Relaxed structures: Pmmn Cu3Sn(001) on P-1 HfZrO4(101) [baddeleyite (-101)]

3 cells of Cu3Sn(001) on 2 of HfZrO4(101), with [010] along [010]; the film is strained by +4.9% and −4.9% in the plane and +0.3% along its normal. The learned potential PET-MAD placed the film on the substrate, for up to three pairs of terminations. DFT then relaxed up to 6 Å on each side of the interface, with the rest of the substrate held and the rest of the film rigid, and the same atoms of each slab alone.

The interface (54 Cu, 20 Hf, 80 O, 18 Sn and 20 Zr atoms), relaxed in r2SCAN+rVV10:
192
Lattice="5.1936 0 0 0.0019 13.476 0 0 0 48" pbc="T T F"
O 3.058 5.844 6.966
O 3.059 12.582 6.966
O 3.867 2.094 7.867
Hf 2.816 4.057 7.893
O 3.868 8.832 7.867
Hf 2.817 10.795 7.893
O 1.419 2.438 8.073
O 1.42 9.175 8.073
Hf 2.558 0.579 8.275
Hf 2.559 7.317 8.275
O 1.662 5.322 8.906
O 1.663 12.06 8.906
O 4.304 4.267 9.135
O 4.305 11.005 9.135
Zr 5.082 2.293 9.569
Zr 5.083 9.031 9.569
O 3.954 0.296 9.779
O 3.955 7.034 9.779
O 1.316 0.764 10.096
O 1.317 7.502 10.096
Zr 0.256 5.556 10.32
Zr 0.257 12.294 10.32
O 0.926 3.598 10.855
O 0.927 10.336 10.855
O 3.525 2.464 11.059
O 3.526 9.202 11.059
Hf 2.854 0.568 11.685
Hf 2.855 7.306 11.685
O 3.876 5.305 11.848
O 3.877 12.043 11.848
O 1.389 5.781 12.112
O 1.39 12.519 12.112
Hf 2.434 3.766 12.218
Hf 2.435 10.504 12.218
O 1.78 1.837 12.859
O 1.781 8.575 12.859
O 4.367 0.728 13.05
O 4.368 7.466 13.05
Zr 5.013 5.521 13.695
Zr 5.015 12.259 13.695
O 3.96 3.54 13.835
O 3.961 10.278 13.835
O 1.311 4.016 14.078
O 1.312 10.754 14.078
Zr 0.258 2.035 14.218
Zr 0.259 8.773 14.218
O 0.903 0.089 14.863
O 0.904 6.827 14.863
O 3.492 5.718 15.054
O 3.493 12.456 15.054
Hf 2.841 3.766 15.665
Hf 2.842 10.504 15.665
O 3.875 1.782 15.813
O 3.876 8.52 15.813
O 1.383 2.268 16.068
O 1.383 9.006 16.068
Hf 2.417 0.285 16.216
Hf 2.418 7.023 16.216
O 1.767 5.07 16.828
O 1.768 11.808 16.828
O 4.354 3.961 17.018
O 4.355 10.699 17.018
Zr 5 2.016 17.663
Zr 5.001 8.754 17.663
O 3.946 0.034 17.803
O 3.947 6.772 17.803
O 1.298 0.511 18.046
O 1.299 7.249 18.046
Zr 0.245 5.267 18.186
Zr 0.246 12.005 18.186
O 0.891 3.322 18.831
O 0.892 10.06 18.831
O 3.478 2.213 19.022
O 3.479 8.951 19.022
Hf 2.828 0.261 19.633
Hf 2.829 6.998 19.633
O 3.863 5.015 19.781
O 3.864 11.753 19.781
O 1.37 5.501 20.036
O 1.371 12.239 20.036
Hf 2.404 3.517 20.184
Hf 2.405 10.255 20.184
O 1.754 1.565 20.796
O 1.755 8.303 20.796
O 4.341 0.456 20.986
O 4.342 7.194 20.986
Zr 4.997 5.258 21.645
Zr 4.996 11.994 21.643
O 3.937 3.264 21.769
O 3.934 10.016 21.779
O 1.281 3.733 22.018
O 1.283 10.48 22.01
Zr 0.233 1.753 22.144
Zr 0.233 8.487 22.144
O 0.892 6.563 22.8
O 0.909 13.318 22.769
O 3.482 5.425 23.019
O 3.521 12.166 23.074
Hf 2.815 3.493 23.594
Hf 2.811 10.236 23.607
O 3.829 1.522 23.748
O 3.844 8.298 23.75
O 1.323 8.751 24.023
O 1.32 2.009 24.061
Hf 2.427 6.745 24.229
Hf 2.382 13.474 24.219
O 1.69 4.757 24.747
O 1.606 11.53 24.678
O 4.229 3.672 25.049
O 4.115 10.415 25.166
Zr 5.012 1.691 25.558
Zr 5.065 8.432 25.56
O 3.963 6.556 25.673
O 3.864 13.318 25.772
O 1.168 0.193 25.916
O 1.235 6.95 25.904
Zr 0.194 5.078 26.038
Zr 0.206 11.72 26.098
O 0.869 9.835 26.656
O 0.609 3.064 26.912
Sn 3.196 0.371 28.093
Cu 4.502 2.643 28.43
Cu 1.879 2.653 28.394
Sn 3.16 9.503 28.388
Sn 3.124 5.11 28.453
Cu 0.598 0.355 28.569
Cu 0.558 9.613 28.606
Cu 0.539 5.253 28.826
Cu 1.879 11.802 29.111
Cu 4.476 11.788 29.087
Cu 4.449 7.391 29.24
Cu 1.835 7.403 29.252
Cu 3.172 3.143 30.461
Cu 1.91 0.902 30.608
Cu 4.468 0.892 30.62
Cu 1.883 9.867 30.725
Cu 4.484 9.878 30.76
Cu 1.89 5.405 30.871
Cu 4.426 5.401 30.877
Sn 0.577 3.124 31.278
Cu 3.183 12.173 31.326
Cu 3.162 7.698 31.472
Sn 0.584 12.176 31.515
Sn 0.562 7.652 31.586
Sn 3.168 0.99 32.983
Sn 3.162 5.403 33.132
Sn 3.168 9.948 33.095
Cu 0.569 1.012 33.199
Cu 0.564 5.34 33.21
Cu 0.573 9.943 33.188
Cu 1.868 3.191 33.916
Cu 4.461 3.19 33.916
Cu 1.869 7.683 33.916
Cu 4.462 7.682 33.916
Cu 1.869 12.175 33.916
Cu 4.462 12.174 33.916
Cu 1.865 0.943 35.414
Cu 4.467 0.945 35.415
Cu 1.866 5.435 35.414
Cu 4.467 5.437 35.415
Cu 1.866 9.927 35.414
Cu 4.468 9.929 35.415
Cu 3.164 3.19 36.115
Cu 3.164 7.682 36.115
Cu 3.165 12.174 36.115
Sn 0.568 3.192 36.304
Sn 0.568 7.684 36.304
Sn 0.569 12.176 36.304
Sn 3.163 0.941 37.78
Sn 3.164 5.433 37.78
Sn 3.164 9.925 37.78
Cu 0.564 0.945 38.022
Cu 0.565 5.436 38.022
Cu 0.566 9.928 38.022
Cu 1.844 3.187 38.649
Cu 4.484 3.187 38.648
Cu 1.845 7.679 38.649
Cu 4.484 7.679 38.648
Cu 1.846 12.171 38.649
Cu 4.485 12.171 38.648
Cu 1.881 0.942 40.191
Cu 4.446 0.941 40.19
Cu 1.882 5.434 40.191
Cu 4.447 5.433 40.19
Cu 1.883 9.926 40.191
Cu 4.447 9.925 40.19
Cu 3.165 3.187 40.743
Cu 3.166 7.679 40.743
Cu 3.167 12.171 40.743
Sn 0.567 3.193 41.115
Sn 0.567 7.685 41.115
Sn 0.568 12.177 41.115

The strained slab of Pmmn Cu3Sn(001) alone (54 Cu and 18 Sn atoms), relaxed in r2SCAN+rVV10:
72
Lattice="5.1936 0 0 0.0019 13.476 0 0 0 25.92" pbc="T T F"
Sn 3.167 0.953 6.507
Sn 3.168 5.445 6.507
Sn 3.169 9.937 6.507
Cu 0.571 0.953 6.901
Cu 0.571 5.445 6.901
Cu 0.572 9.937 6.901
Cu 1.868 3.199 7.449
Cu 4.467 3.199 7.449
Cu 1.869 7.691 7.449
Cu 4.468 7.691 7.449
Cu 1.87 12.183 7.449
Cu 4.469 12.183 7.449
Cu 1.893 0.954 8.978
Cu 4.443 0.954 8.978
Cu 1.893 5.446 8.978
Cu 4.443 5.446 8.978
Cu 1.894 9.938 8.978
Cu 4.444 9.938 8.978
Cu 3.168 3.2 9.649
Cu 3.169 7.692 9.649
Cu 3.169 12.184 9.649
Sn 0.571 3.199 9.826
Sn 0.572 7.691 9.826
Sn 0.573 12.183 9.826
Sn 3.168 0.954 11.349
Sn 3.169 5.446 11.349
Sn 3.169 9.938 11.349
Cu 0.571 0.954 11.48
Cu 0.572 5.446 11.48
Cu 0.572 9.938 11.48
Cu 1.871 3.201 12.192
Cu 4.464 3.2 12.193
Cu 1.872 7.693 12.192
Cu 4.465 7.692 12.193
Cu 1.873 12.185 12.192
Cu 4.466 12.184 12.193
Cu 1.868 0.953 13.691
Cu 4.47 0.955 13.691
Cu 1.869 5.445 13.691
Cu 4.47 5.447 13.691
Cu 1.87 9.937 13.691
Cu 4.471 9.939 13.691
Cu 3.167 3.2 14.391
Cu 3.168 7.692 14.391
Cu 3.169 12.184 14.391
Sn 0.571 3.202 14.58
Sn 0.571 7.694 14.58
Sn 0.572 12.186 14.58
Sn 3.166 0.952 16.057
Sn 3.167 5.444 16.057
Sn 3.168 9.935 16.057
Cu 0.568 0.955 16.299
Cu 0.568 5.447 16.299
Cu 0.569 9.939 16.299
Cu 1.848 3.197 16.926
Cu 4.487 3.197 16.925
Cu 1.848 7.689 16.926
Cu 4.488 7.689 16.925
Cu 1.849 12.181 16.926
Cu 4.488 12.181 16.925
Cu 1.885 0.952 18.468
Cu 4.449 0.951 18.466
Cu 1.885 5.444 18.468
Cu 4.45 5.443 18.466
Cu 1.886 9.936 18.468
Cu 4.451 9.935 18.466
Cu 3.169 3.197 19.02
Cu 3.169 7.689 19.02
Cu 3.17 12.181 19.02
Sn 0.57 3.203 19.392
Sn 0.571 7.695 19.392
Sn 0.571 12.187 19.392

The interface (54 Cu, 20 Hf, 80 O, 18 Sn and 20 Zr atoms), relaxed in r2SCAN+rVV10:
192
Lattice="5.1936 0 0 0.0019 13.476 0 0 0 48" pbc="T T F"
O 4.848 0.855 6.962
O 4.849 7.593 6.962
O 4.019 3.836 7.884
Zr 5.077 5.802 7.906
O 4.02 10.574 7.884
Zr 5.077 12.54 7.906
O 1.297 4.189 8.1
O 1.298 10.927 8.1
Zr 0.15 2.324 8.285
Zr 0.151 9.062 8.285
O 1.014 0.339 8.95
O 1.015 7.077 8.95
O 3.562 6.022 9.139
O 3.563 12.759 9.139
Hf 2.811 4.038 9.582
Hf 2.812 10.777 9.582
O 3.916 2.04 9.791
O 3.916 8.778 9.791
O 1.409 2.516 10.12
O 1.41 9.254 10.12
Hf 2.447 0.568 10.333
Hf 2.448 7.306 10.333
O 1.786 5.343 10.86
O 1.787 12.081 10.86
O 4.363 4.213 11.051
O 4.364 10.951 11.051
Zr 5.024 2.322 11.717
Zr 5.025 9.059 11.717
O 3.986 0.323 11.867
O 3.987 7.061 11.867
O 1.322 0.786 12.116
O 1.323 7.524 12.116
Zr 0.268 5.521 12.221
Zr 0.269 12.259 12.221
O 0.917 3.595 12.893
O 0.918 10.333 12.893
O 3.504 2.486 13.084
O 3.505 9.224 13.084
Hf 2.853 0.533 13.695
Hf 2.854 7.271 13.695
O 3.889 5.287 13.843
O 3.89 12.025 13.843
O 1.396 5.774 14.098
O 1.397 12.512 14.098
Hf 2.43 3.79 14.246
Hf 2.431 10.528 14.246
O 1.78 1.837 14.857
O 1.781 8.575 14.857
O 4.367 0.728 15.048
O 4.368 7.466 15.048
Zr 5.013 5.521 15.693
Zr 5.015 12.259 15.693
O 3.96 3.54 15.833
O 3.961 10.278 15.833
O 1.311 4.016 16.076
O 1.312 10.754 16.076
Zr 0.258 2.035 16.216
Zr 0.259 8.773 16.216
O 0.903 0.089 16.861
O 0.904 6.827 16.861
O 3.492 5.718 17.052
O 3.493 12.456 17.052
Hf 2.841 3.766 17.663
Hf 2.842 10.504 17.663
O 3.875 1.782 17.811
O 3.876 8.52 17.811
O 1.383 2.268 18.066
O 1.383 9.006 18.066
Hf 2.417 0.285 18.214
Hf 2.418 7.023 18.214
O 1.767 5.07 18.826
O 1.768 11.808 18.826
O 4.354 3.961 19.016
O 4.355 10.699 19.016
Zr 5 2.016 19.661
Zr 5.001 8.754 19.661
O 3.946 0.034 19.801
O 3.947 6.772 19.801
O 1.298 0.511 20.044
O 1.299 7.249 20.044
Zr 0.245 5.267 20.184
Zr 0.246 12.005 20.184
O 0.891 3.322 20.829
O 0.892 10.06 20.829
O 3.478 2.213 21.02
O 3.479 8.951 21.02
Hf 2.822 7.008 21.649
Hf 2.82 0.272 21.652
O 3.87 5.024 21.787
O 3.868 11.749 21.777
O 1.368 5.5 22.032
O 1.371 12.229 22.04
Hf 2.402 3.502 22.174
Hf 2.405 10.245 22.173
O 1.736 1.575 22.796
O 1.727 8.329 22.773
O 4.318 0.431 23.029
O 4.29 7.177 23.069
Zr 4.997 5.255 23.63
Zr 4.992 11.987 23.618
O 3.946 3.321 23.773
O 3.961 10.024 23.766
O 1.318 3.756 24.036
O 1.324 10.49 24.076
Zr 0.198 1.757 24.247
Zr 0.239 8.487 24.232
O 1.024 6.551 24.701
O 0.951 13.247 24.769
O 3.588 12.159 25.103
O 3.683 5.439 25.196
Hf 2.732 3.445 25.562
Hf 2.778 10.179 25.56
O 3.824 1.565 25.681
O 3.91 8.33 25.775
O 1.385 1.965 25.935
O 1.435 8.688 25.957
Hf 2.425 0.086 26.063
Hf 2.404 6.735 26.12
O 1.738 4.846 26.649
O 1.991 11.54 26.91
Sn 4.601 8.844 28.111
Sn 4.636 4.479 28.334
Sn 4.671 0.092 28.438
Cu 0.743 11.124 28.426
Cu 3.302 11.108 28.432
Cu 2.004 8.805 28.547
Cu 2.042 4.585 28.597
Cu 2.061 0.24 28.808
Cu 0.728 6.772 29.08
Cu 3.319 6.759 29.051
Cu 0.76 2.386 29.239
Cu 3.343 2.377 29.219
Cu 4.621 11.606 30.476
Cu 3.323 9.347 30.608
Cu 0.696 9.362 30.598
Cu 0.708 4.833 30.696
Cu 3.313 4.846 30.731
Cu 0.712 0.384 30.853
Cu 3.366 0.385 30.859
Cu 4.61 7.149 31.289
Sn 2.027 11.58 31.28
Cu 4.629 2.665 31.45
Sn 2.017 7.14 31.488
Sn 2.036 2.629 31.569
Sn 4.625 9.423 32.97
Sn 4.631 0.364 33.111
Sn 4.626 4.915 33.067
Cu 2.034 0.304 33.187
Cu 2.028 4.907 33.17
Cu 2.03 9.444 33.168
Cu 0.73 2.643 33.893
Cu 3.33 2.644 33.893
Cu 0.73 7.135 33.893
Cu 3.331 7.136 33.893
Cu 0.731 11.627 33.893
Cu 3.332 11.628 33.893
Cu 0.735 0.398 35.392
Cu 3.327 0.396 35.391
Cu 0.736 4.89 35.392
Cu 3.328 4.888 35.391
Cu 0.737 9.382 35.392
Cu 3.328 9.38 35.391
Cu 4.626 2.643 36.092
Cu 4.627 7.135 36.092
Cu 4.627 11.627 36.092
Sn 2.03 2.645 36.281
Sn 2.03 7.137 36.281
Sn 2.031 11.629 36.281
Sn 4.625 0.394 37.757
Sn 4.626 4.886 37.757
Sn 4.627 9.378 37.757
Cu 2.026 0.398 37.999
Cu 2.027 4.889 37.999
Cu 2.028 9.382 37.999
Cu 0.752 2.64 38.625
Cu 3.307 2.64 38.626
Cu 0.753 7.132 38.625
Cu 3.307 7.132 38.626
Cu 0.754 11.624 38.625
Cu 3.308 11.624 38.626
Cu 0.715 0.394 40.167
Cu 3.343 0.395 40.168
Cu 0.715 4.886 40.167
Cu 3.344 4.887 40.168
Cu 0.716 9.378 40.167
Cu 3.345 9.379 40.168
Cu 4.627 2.64 40.72
Cu 4.628 7.132 40.72
Cu 4.629 11.624 40.72
Sn 2.029 2.646 41.092
Sn 2.03 7.138 41.092
Sn 2.03 11.63 41.092
